Relaxed structures: I41md TaAs(001) on P42/nmc HfO2(001)

1 cell of TaAs(001) on 1 of HfO2(001), with [010] along [100]; the film is strained by +3.7% and +3.7% in the plane and −2.6% along its normal. The learned potential PET-MAD placed the film on the substrate, for up to three pairs of terminations. DFT then relaxed up to 6 Å on each side of the interface, with the rest of the substrate held and the rest of the film rigid, and the same atoms of each slab alone.

The interface (4 As, 7 Hf, 14 O and 4 Ta atoms), relaxed in r2SCAN+rVV10:
29
Lattice="3.5642 0 0 0 3.5642 0 0 0 43.2" pbc="T T F"
O 1.755 0.008 7.218
Hf 1.76 1.789 8.162
O 3.543 1.791 9.096
O 1.761 0.007 9.827
Hf 3.541 0.001 10.8
O 3.56 1.783 11.799
O 1.784 0 12.397
Hf 1.782 1.782 13.41
O 0 1.782 14.449
O 1.782 0 14.948
Hf 0 0 15.986
O 0 1.782 17.025
O 1.782 0 17.524
Hf 1.782 1.782 18.563
O 0.001 1.798 19.58
O 1.782 0.014 20.152
Hf 0.002 0.002 21.163
O 3.55 1.787 22.148
O 1.762 0.024 22.817
Hf 1.782 1.791 23.755
O 3.563 2.122 24.625
Ta 0.001 1.61 26.607
As 1.784 3.384 27.398
Ta 0.002 3.26 29.362
As 1.784 1.49 30.256
Ta 1.784 3.269 32.177
As 0 1.487 33.104
Ta 1.779 1.494 35.078
As 3.561 3.272 35.984

The strained slab of I41md TaAs(001) alone (4 As and 4 Ta atoms), relaxed in r2SCAN+rVV10:
8
Lattice="3.5642 0 0 0 3.5642 0 0 0 22.4" pbc="T T F"
As 3.461 0.012 6.495
Ta 1.682 1.794 7.499
Ta 3.451 0.014 9.26
As 1.67 1.796 10.154
Ta 1.673 0.014 12.03
As 3.453 1.796 12.957
Ta 1.668 1.803 14.931
As 3.449 0.017 15.837
